Relaxed point defects in Sc2TeS2 (Immm)

Each is one defect in a periodic cell, named by the atoms that it adds and removes. Nearby atoms may have rearranged, and its site needn't be the most stable one. Unless it was free, the lattice is the bulk crystal's, which may come from another functional.

One interstitial Ni atom (NiS20Sc20Te10, charge +2, atomic moments summing to 1.7 μB), loosely relaxed in r2SCAN+rVV10:
51
Lattice="-3.8995 10.1589 0 -5.8493 -7.6192 -6.2654 -9.7488 -2.5397 6.2654" pbc="T T T"
Sc -5.868 -2.537 -4.188
Sc -9.727 -2.512 -4.137
Sc -9.702 2.527 -4.073
S -9.75 -5.067 -3.889
S -5.842 -5.092 -3.866
S -9.705 0.008 -3.792
S -5.839 0 -3.834
S -7.8 -2.545 -2.474
S -11.682 -7.621 -2.433
S -11.664 -2.538 -2.438
S -3.89 -2.541 -2.446
S -7.754 2.528 -2.375
S -11.66 2.554 -2.405
Sc -7.798 -5.064 -2.195
Sc -3.886 0.038 -2.19
Sc -7.787 5.045 -2.202
Sc -11.683 -5.078 -2.145
Sc -15.629 -0.002 -2.088
Sc -11.638 -0.001 -2.079
Sc -7.773 -0.026 -2.134
Te -13.626 -5.095 0.007
Te -9.689 -5.141 -0.025
Te -5.778 -0.39 0.019
Te -1.983 -0.409 0.01
Te -13.63 0.021 -0.003
Te -9.689 -0.017 0.015
Te -17.562 0.056 0.018
Te -9.666 5.487 -0.012
Te -5.884 5.464 -0.017
Ni -7.776 7.621 -0.002
Sc -11.623 -5.077 2.084
Sc -15.575 -0.001 2.143
Sc -11.671 0.003 2.136
Sc -11.66 5.089 2.143
Sc -7.793 -0.018 2.183
Sc -3.869 0.035 2.199
Sc -7.771 5.043 2.189
S -11.682 -2.538 2.429
S -15.573 2.542 2.429
S -7.773 2.526 2.4
S -11.654 2.551 2.416
S -7.766 7.621 2.442
S -7.789 -2.544 2.471
S -13.612 5.086 3.789
S -9.722 5.079 3.835
S -13.631 0.015 3.857
S -9.748 -0.009 3.85
Sc -9.74 -2.547 4.118
Sc -9.727 2.539 4.126
Sc -13.613 2.559 4.081
Te -11.707 2.556 6.24

One interstitial Ni atom (NiS20Sc20Te10, charge +4), relaxed in r2SCAN+rVV10:
51
Lattice="-3.8995 10.1589 0 -5.8493 -7.6192 -6.2654 -9.7488 -2.5397 6.2654" pbc="T T T"
Sc -5.935 -2.558 -4.19
Sc -9.763 -2.526 -4.096
Sc -9.717 2.499 -4.054
S -9.792 -5.082 -3.896
S -5.874 -5.118 -3.882
S -5.867 -0.02 -3.87
S -9.72 -0.013 -3.818
S -11.705 -7.645 -2.422
S -11.681 -2.556 -2.398
S -7.832 -2.564 -2.449
S -3.922 -2.554 -2.356
S -11.675 2.542 -2.397
S -7.756 2.506 -2.379
Sc -3.907 0.054 -2.26
Sc -7.806 5.005 -2.257
Sc -7.831 -5.077 -2.222
Sc -7.787 -0.051 -2.175
Sc -11.696 -5.105 -2.108
Sc -15.678 -0.025 -2.085
Sc -11.618 -0.017 -2.079
Te -13.646 0.019 -0.054
Te -9.678 -5.202 -0.019
Te -5.741 -0.542 0.01
Te -2.068 -0.531 0.001
Te -17.621 0.047 0.009
Te -9.675 0.034 0.016
Te -2.023 5.045 -0.022
Te -9.632 5.576 -0.006
Te -5.96 5.58 -0.016
Ni -7.8 7.6 -0.005
Te -13.65 -5.123 0.05
Sc -11.616 -5.093 2.077
Sc -15.6 -0.013 2.101
Sc -11.695 -0.011 2.105
Sc -7.831 -0.049 2.213
Sc -3.895 0.036 2.247
Sc -11.688 5.067 2.181
Sc -7.791 4.989 2.255
S -7.779 7.595 2.347
S -11.706 -2.555 2.392
S -15.593 2.528 2.416
S -11.661 2.536 2.413
S -7.785 2.492 2.427
S -7.813 -2.57 2.45
S -13.663 0.01 3.837
S -13.635 5.072 3.808
S -9.788 -0.036 3.852
S -9.741 5.057 3.864
Sc -13.617 2.551 4.049
Sc -9.761 -2.567 4.077
Sc -9.753 2.514 4.158

One interstitial Ni atom (NiS20Sc20Te10), relaxed in r2SCAN+rVV10:
51
Lattice="-3.8995 10.1589 0 -5.8493 -7.6192 -6.2654 -9.7488 -2.5397 6.2654" pbc="T T T"
Sc -5.874 -2.535 -4.181
Sc -9.773 -2.52 -4.139
Sc -9.774 2.513 -4.123
S -9.748 -5.081 -3.881
S -5.879 -5.084 -3.883
S -9.786 0.003 -3.822
S -5.882 0.005 -3.828
S -7.807 -2.534 -2.474
S -3.923 -2.542 -2.513
S -11.684 -7.628 -2.443
S -11.69 -2.563 -2.422
S -7.802 2.549 -2.425
S -11.696 2.563 -2.405
Sc -11.689 -5.089 -2.173
Sc -7.815 -5.067 -2.174
Sc -3.942 -0.015 -2.175
Sc -7.847 5.088 -2.206
Sc -15.559 -0.009 -2.134
Sc -11.696 -0.001 -2.098
Sc -7.846 -0.005 -2.123
Te -13.646 -5.074 -0.026
Te -9.74 -5.07 -0.025
Te -1.948 -0.323 -0.021
Te -5.84 -0.069 -0.008
Te -17.553 -0.03 -0.008
Te -13.653 0 0.024
Te -9.741 -0.018 0.033
Te -9.727 5.113 -0.024
Te -5.849 5.413 -0.038
Ni -5.852 7.623 1.334
Sc -11.69 -5.078 2.089
Sc -15.611 0 2.148
Sc -7.771 -0.001 2.142
Sc -3.858 -0.019 2.141
Sc -11.662 5.08 2.095
Sc -7.753 5.104 2.124
Sc -11.692 -0.012 2.151
S -11.701 -2.54 2.44
S -7.767 -2.543 2.435
S -15.6 2.537 2.418
S -11.678 2.534 2.412
S -7.783 2.541 2.407
S -7.754 7.62 2.447
S -9.745 -0.013 3.84
S -13.631 5.077 3.757
S -9.735 5.076 3.795
S -13.651 -0.002 3.859
Sc -9.716 -2.556 4.088
Sc -13.628 2.549 4.072
Sc -9.735 2.544 4.104
Te -11.717 2.611 6.228

One interstitial Ni atom (NiS20Sc20Te10, charge +1, atomic moments summing to 0.9 μB), loosely relaxed in r2SCAN+rVV10:
51
Lattice="-3.8995 10.1589 0 -5.8493 -7.6192 -6.2654 -9.7488 -2.5397 6.2654" pbc="T T T"
Sc -5.864 -2.529 -4.174
Sc -9.735 -2.552 -4.126
Sc -9.742 2.553 -4.109
S -9.751 -5.081 -3.863
S -5.878 -5.074 -3.873
S -9.764 0.005 -3.866
S -5.877 0.01 -3.834
S -7.8 -2.533 -2.459
S -3.918 -2.539 -2.489
S -11.694 -7.631 -2.443
S -11.692 -2.546 -2.448
S -11.698 2.544 -2.431
S -7.796 2.549 -2.418
Sc -11.698 -5.083 -2.151
Sc -7.813 -5.072 -2.152
Sc -3.946 -0.009 -2.188
Sc -7.854 5.094 -2.203
Sc -15.606 -0.011 -2.123
Sc -11.701 -0.005 -2.097
Sc -7.801 -0.005 -2.112
Te -13.644 -5.072 -0.016
Te -9.745 -5.088 -0.023
Te -1.95 -0.197 0.015
Te -5.834 -0.066 -0.007
Te -17.562 -0.018 -0.005
Te -13.649 0.008 0
Te -9.749 -0.017 0.002
Te -9.731 5.111 -0.021
Te -5.843 5.294 -0.004
Ni -5.833 7.627 1.198
Sc -11.689 -5.079 2.104
Sc -15.603 0.012 2.148
Sc -11.69 -0.015 2.146
Sc -7.785 -0.005 2.137
Sc -11.678 5.073 2.1
Sc -7.794 5.054 2.138
Sc -3.896 0.018 2.158
S -11.701 -2.541 2.446
S -7.774 -2.546 2.425
S -15.598 2.54 2.439
S -11.673 2.532 2.412
S -7.789 2.53 2.416
S -7.76 7.617 2.386
S -9.747 -0.016 3.834
S -13.635 5.078 3.785
S -9.742 5.079 3.804
S -13.647 0.001 3.853
Sc -9.71 -2.555 4.078
Sc -13.607 2.548 4.066
Sc -9.738 2.535 4.117
Te -11.718 2.602 6.236

One interstitial Ni atom (NiS20Sc20Te10, charge +3, atomic moments summing to 1 μB), relaxed in r2SCAN+rVV10:
51
Lattice="-3.8995 10.1589 0 -5.8493 -7.6192 -6.2654 -9.7488 -2.5397 6.2654" pbc="T T T"
Sc -5.875 -2.539 -4.221
Sc -9.724 -2.506 -4.127
Sc -9.717 -7.591 -4.011
Sc -9.693 2.513 -4.04
S -9.759 -5.074 -3.916
S -5.854 -5.102 -3.894
S -9.706 0.007 -3.781
S -5.852 0.001 -3.843
S -7.799 -2.546 -2.486
S -3.892 -2.539 -2.494
S -11.685 -7.62 -2.411
S -11.651 -2.54 -2.427
S -7.745 2.535 -2.351
S -11.649 2.563 -2.376
Sc -7.787 5.052 -2.258
Sc -7.809 -5.052 -2.229
Sc -3.887 0.038 -2.236
Sc -11.681 -5.078 -2.142
Sc -15.631 -0.005 -2.054
Sc -7.778 -0.033 -2.143
Sc -11.632 0 -2.046
Te -13.63 -5.089 -0.009
Te -9.663 -5.125 -0.039
Te -5.733 -0.524 0.021
Te -2.022 -0.527 0.012
Te -17.587 0.042 0.036
Te -13.626 0.018 0.011
Te -9.663 -0.038 0.033
Te -9.629 5.608 -0.014
Te -5.922 5.604 -0.024
Ni -7.776 7.621 -0.003
Sc -11.62 -5.074 2.05
Sc -15.573 -0.001 2.141
Sc -11.67 0.002 2.138
Sc -7.803 -0.023 2.217
Sc -7.768 5.043 2.234
Sc -11.67 5.097 2.157
S -11.674 -2.534 2.42
S -15.568 2.541 2.406
S -7.767 2.525 2.384
S -11.648 2.556 2.396
S -7.782 -2.545 2.485
S -7.762 7.619 2.49
S -13.621 5.086 3.778
S -9.728 5.075 3.843
S -13.636 0.015 3.877
S -9.755 -0.015 3.869
Sc -13.602 2.564 4.045
Sc -9.732 -2.556 4.107
Sc -9.731 2.539 4.124
Te -11.738 2.579 6.224
